Relaxed structures: P-31m SrSb2O6(11-20) on R-3m MgB9N(0001)

1 cell of SrSb2O6(11-20) on 2 of MgB9N(0001), with [0001] along [1-210]; the film is strained by +3.6% and +2.4% in the plane and −2.2% along its normal. The learned potential PET-MAD placed the film on the substrate, for up to three pairs of terminations. DFT then relaxed up to 6 Å on each side of the interface, with the rest of the substrate held and the rest of the film rigid, and the same atoms of each slab alone.

The interface (108 B, 12 Mg, 12 N, 42 O, 14 Sb and 7 Sr atoms), relaxed in r2SCAN+rVV10:
195
Lattice="5.4759 0 0 0 9.4845 0 0 0 51.2" pbc="T T F"
Mg 5.45 0.011 6.684
Mg 2.712 4.754 6.684
B 2.739 0.655 6.793
B 1.937 2.05 6.792
B 3.545 2.05 6.78
B 0.001 5.397 6.793
B 0.807 6.793 6.78
B 4.675 6.793 6.792
B 0.871 2.66 7.933
B 4.604 2.657 7.931
B 0 4.17 7.931
B 1.866 7.399 7.931
B 3.608 7.402 7.933
B 2.738 8.912 7.931
N 0.001 0 8.748
N 2.739 4.742 8.748
B 0.001 1.488 9.019
B 1.45 3.998 9.02
B 4.028 3.998 9.018
B 2.739 6.231 9.019
B 1.29 8.74 9.018
B 4.188 8.74 9.02
B 2.738 0.099 9.632
B 1.456 2.321 9.631
B 4.023 2.322 9.632
B 0 4.841 9.632
B 1.285 7.064 9.632
B 4.194 7.063 9.631
N 2.739 1.581 9.979
N 0.001 6.323 9.979
B 0.001 2.143 10.682
B 0.884 3.672 10.682
B 4.594 3.671 10.681
B 2.739 6.886 10.682
B 1.856 8.414 10.681
B 3.622 8.414 10.682
B 0 1.006 11.931
B 1.867 4.239 11.931
B 3.609 4.239 11.931
B 2.738 5.748 11.931
B 0.871 8.981 11.931
B 4.604 8.981 11.931
Mg 2.738 1.581 12.072
Mg 0 6.323 12.072
Mg 0 3.162 13.233
Mg 2.738 7.904 13.233
B 0.871 0.503 13.375
B 4.604 0.503 13.375
B 2.738 3.736 13.375
B 1.867 5.245 13.375
B 3.609 5.245 13.375
B 0 8.478 13.375
B 1.853 1.07 14.63
B 3.623 1.07 14.63
B 2.738 2.603 14.63
B 0.885 5.812 14.63
B 4.591 5.812 14.63
B 0 7.345 14.63
N 0 3.162 15.319
N 2.738 7.904 15.319
B 1.283 2.421 15.659
B 4.193 2.421 15.659
B 0 4.643 15.659
B 1.455 7.163 15.659
B 4.021 7.163 15.659
B 2.738 9.385 15.659
B 1.283 0.741 16.301
B 4.193 0.741 16.301
B 2.738 3.26 16.301
B 1.455 5.483 16.301
B 4.021 5.483 16.301
B 0 8.003 16.301
N 0 0 16.641
N 2.738 4.742 16.641
B 2.738 0.559 17.331
B 1.853 2.092 17.331
B 3.623 2.092 17.331
B 0 5.301 17.331
B 0.885 6.834 17.331
B 4.591 6.834 17.331
B 0.871 2.658 18.585
B 4.604 2.658 18.585
B 0 4.168 18.585
B 1.867 7.401 18.585
B 3.609 7.401 18.585
B 2.738 8.91 18.585
Mg 0 0 18.727
Mg 2.738 4.742 18.727
Mg 2.738 1.581 19.888
Mg 0 6.323 19.888
B 0 2.155 20.029
B 0.871 3.665 20.029
B 4.604 3.665 20.029
B 2.738 6.898 20.029
B 1.867 8.407 20.029
B 3.609 8.407 20.029
B 0.003 1.012 21.282
B 1.859 4.229 21.279
B 3.62 4.229 21.273
B 2.738 5.759 21.279
B 0.883 8.97 21.284
B 4.592 8.97 21.282
N 2.736 1.573 21.975
N 0.008 6.318 21.974
B 1.455 0.826 22.326
B 4.022 0.839 22.314
B 2.741 3.055 22.309
B 1.291 5.571 22.32
B 4.199 5.575 22.305
B 5.475 7.8 22.31
B 4.202 3.89 22.927
B 0.007 1.667 22.953
B 1.297 3.894 22.958
B 2.743 6.414 22.95
B 1.449 8.632 22.965
B 4.005 8.651 22.95
N 0.011 3.152 23.243
N 2.732 7.894 23.27
B 0.881 0.496 24.017
B 4.581 0.537 24
B 2.765 3.7 23.996
B 1.871 5.233 24.005
B 3.665 5.242 23.981
B 5.449 8.464 23.998
B 5.125 7.205 25.023
B 3.583 1.122 25.243
B 2.744 2.55 25.242
B 1.818 1.05 25.307
Mg 5.199 3.154 25.272
B 4.715 5.719 25.254
B 0.95 5.903 25.261
Mg 2.878 7.744 25.351
O 2.75 0.151 26.106
O 1.477 2.3 26.079
O 1.578 6.614 26.322
Sb 0.145 8.135 27.729
Sb 0.382 4.786 27.898
Sr 2.993 1.684 28.195
O 4.901 6.431 28.534
O 4.615 3.474 28.868
O 4.447 9.328 28.94
O 1.334 8.323 29.393
O 1.39 4.523 29.689
O 1.253 1.64 29.893
Sb 0.169 0.061 30.5
Sr 2.955 6.415 30.514
Sb 0.179 3.202 30.553
O 4.517 1.635 31.121
O 4.535 4.59 31.477
O 4.556 8.155 31.464
O 1.282 9.295 32.125
O 1.24 3.391 32.214
O 1.272 6.379 32.484
Sr 2.898 1.639 33.114
Sb 0.161 4.823 33.114
Sb 0.161 7.935 33.114
O 4.521 6.378 33.74
O 4.527 3.433 34.068
O 4.532 9.332 34.065
O 1.264 8.17 34.746
O 1.264 4.591 34.751
O 1.272 1.637 35.069
Sb 0.161 0.081 35.7
Sb 0.161 3.193 35.699
Sr 2.898 6.381 35.699
O 4.521 1.636 36.326
O 4.532 4.59 36.65
O 4.527 8.176 36.654
O 1.264 3.427 37.332
O 1.264 9.334 37.336
O 1.272 6.379 37.654
Sr 2.898 1.639 38.285
Sb 0.161 4.823 38.285
Sb 0.161 7.935 38.284
O 4.521 6.378 38.911
O 4.527 3.433 39.239
O 4.532 9.332 39.235
O 1.248 4.582 39.947
O 1.245 8.174 39.948
O 1.29 1.637 40.344
Sb 0.127 0.075 40.893
Sb 0.128 3.199 40.893
Sr 2.728 6.379 41.013
O 4.485 1.638 41.511
O 4.316 4.54 41.664
O 4.312 8.222 41.664
O 1.054 3.569 42.621
O 1.052 9.19 42.621
O 0.89 6.38 43.27
Sb 5.088 4.819 43.433
Sb 5.085 7.941 43.432
Sr 3.007 1.639 43.508
O 3.87 6.38 43.715
O 4.323 3.505 44.499
O 4.319 9.254 44.497

The slab of R-3m MgB9N(0001) alone (108 B, 12 Mg and 12 N atoms), relaxed in r2SCAN+rVV10:
132
Lattice="5.4759 0 0 0 9.4845 0 0 0 32" pbc="T T F"
Mg 5.45 0.011 6.715
Mg 2.712 4.754 6.715
B 2.739 0.655 6.825
B 1.937 2.05 6.824
B 3.545 2.05 6.812
B 0.001 5.397 6.825
B 0.807 6.793 6.812
B 4.675 6.793 6.824
B 0.871 2.66 7.965
B 4.604 2.657 7.963
B 0 4.17 7.963
B 1.866 7.399 7.963
B 3.608 7.402 7.965
B 2.738 8.912 7.963
N 0.001 0 8.78
N 2.739 4.742 8.78
B 4.028 3.998 9.05
B 1.29 8.74 9.05
B 0.001 1.488 9.051
B 1.45 3.998 9.052
B 2.739 6.231 9.051
B 4.188 8.74 9.052
B 2.738 0.099 9.664
B 1.456 2.321 9.663
B 4.023 2.322 9.664
B 0 4.841 9.664
B 1.285 7.064 9.664
B 4.194 7.063 9.663
N 2.739 1.581 10.011
N 0.001 6.323 10.011
B 0.001 2.143 10.714
B 0.884 3.672 10.714
B 4.594 3.671 10.713
B 2.739 6.886 10.714
B 1.856 8.414 10.713
B 3.622 8.414 10.714
B 0 1.006 11.963
B 1.867 4.239 11.963
B 3.609 4.239 11.963
B 2.738 5.748 11.963
B 0.871 8.981 11.963
B 4.604 8.981 11.963
Mg 2.738 1.581 12.104
Mg 0 6.323 12.104
Mg 0 3.162 13.265
Mg 2.738 7.904 13.265
B 0.871 0.503 13.407
B 4.604 0.503 13.407
B 2.738 3.736 13.407
B 1.867 5.245 13.407
B 3.609 5.245 13.407
B 0 8.478 13.407
B 1.853 1.07 14.661
B 3.623 1.07 14.661
B 2.738 2.603 14.661
B 0.885 5.812 14.661
B 4.591 5.812 14.661
B 0 7.345 14.661
N 0 3.162 15.351
N 2.738 7.904 15.351
B 1.283 2.421 15.691
B 4.193 2.421 15.691
B 0 4.643 15.691
B 1.455 7.163 15.691
B 4.021 7.163 15.691
B 2.738 9.385 15.691
B 1.283 0.741 16.333
B 4.193 0.741 16.333
B 2.738 3.26 16.333
B 1.455 5.483 16.333
B 4.021 5.483 16.333
B 0 8.003 16.333
N 0 0 16.673
N 2.738 4.742 16.673
B 2.738 0.559 17.363
B 1.853 2.092 17.363
B 3.623 2.092 17.363
B 0 5.301 17.363
B 0.885 6.834 17.363
B 4.591 6.834 17.363
B 0.871 2.658 18.617
B 4.604 2.658 18.617
B 0 4.168 18.617
B 1.867 7.401 18.617
B 3.609 7.401 18.617
B 2.738 8.91 18.617
Mg 0 0 18.759
Mg 2.738 4.742 18.759
Mg 2.738 1.581 19.92
Mg 0 6.323 19.92
B 0 2.155 20.061
B 0.871 3.665 20.061
B 4.604 3.665 20.061
B 2.738 6.898 20.061
B 1.867 8.407 20.061
B 3.609 8.407 20.061
B 5.474 1.017 21.313
B 1.858 4.238 21.299
B 3.623 4.237 21.305
B 2.743 5.765 21.315
B 0.885 8.971 21.325
B 4.593 8.972 21.321
N 2.734 1.579 21.996
N 0.001 6.324 22.024
B 1.449 0.839 22.346
B 4.022 0.843 22.334
B 2.74 3.062 22.314
B 1.286 5.587 22.349
B 4.194 5.576 22.363
B 0.006 7.808 22.372
B 1.278 3.905 22.942
B 5.466 1.687 22.988
B 4.188 3.892 22.97
B 2.742 6.415 22.976
B 1.458 8.645 23.005
B 4.023 8.643 23
N 5.472 3.166 23.272
N 2.743 7.897 23.299
B 0.902 0.536 24.028
B 4.576 0.524 24.036
B 2.728 3.701 24
B 1.859 5.251 24.046
B 3.626 5.22 24.067
B 0.014 8.482 24.08
B 3.281 0.839 25.02
B 2.408 2.419 24.982
B 4.678 5.844 25.244
B 0.83 5.891 25.24
B 5.462 7.263 25.222
Mg 0.277 3.651 25.266
Mg 2.738 7.418 25.339
B 1.817 1.083 25.46

The strained slab of P-31m SrSb2O6(11-20) alone (42 O, 14 Sb and 7 Sr atoms), relaxed in r2SCAN+rVV10:
63
Lattice="5.4759 0 0 0 9.4845 0 0 0 30.72" pbc="T T F"
O 1.598 3.468 6.6
O 1.599 9.178 6.599
O 2.048 6.323 7.469
Sr 2.908 1.581 7.6
Sb 0.814 4.765 7.657
O 5.011 6.323 7.748
Sb 0.814 7.881 7.657
O 4.823 3.532 8.43
O 4.823 9.115 8.43
O 1.545 4.463 9.44
O 1.546 8.184 9.438
O 1.356 1.582 9.555
Sr 3.136 6.324 10.035
Sb 0.235 0.028 10.168
Sb 0.234 3.134 10.169
O 4.514 1.581 10.641
O 4.593 4.525 11.087
O 4.594 8.122 11.086
O 1.24 3.3 11.867
O 1.242 9.347 11.865
O 1.3 6.324 12.122
Sr 2.926 1.583 12.752
Sb 0.189 4.768 12.752
Sb 0.189 7.88 12.751
O 4.549 6.323 13.378
O 4.555 3.378 13.706
O 4.56 9.277 13.702
O 1.292 4.536 14.388
O 1.292 8.114 14.384
O 1.3 1.581 14.707
Sb 0.189 0.026 15.337
Sb 0.189 3.138 15.337
Sr 2.926 6.326 15.337
O 4.549 1.58 15.963
O 4.56 4.535 16.288
O 4.555 8.121 16.291
O 1.292 3.372 16.969
O 1.292 9.278 16.973
O 1.3 6.324 17.292
Sr 2.926 1.583 17.922
Sb 0.189 4.768 17.923
Sb 0.189 7.88 17.922
O 4.549 6.323 18.549
O 4.555 3.378 18.877
O 4.56 9.277 18.873
O 1.276 4.527 19.584
O 1.273 8.119 19.586
O 1.318 1.582 19.982
Sb 0.154 0.02 20.53
Sb 0.155 3.144 20.531
Sr 2.756 6.324 20.65
O 4.512 1.582 21.149
O 4.344 4.485 21.302
O 4.34 8.167 21.302
O 1.082 3.514 22.259
O 1.08 9.135 22.259
O 0.918 6.324 22.908
Sr 3.035 1.584 23.146
Sb 5.115 4.764 23.071
Sb 5.113 7.885 23.07
O 3.898 6.324 23.353
O 4.351 3.45 24.136
O 4.346 9.198 24.135
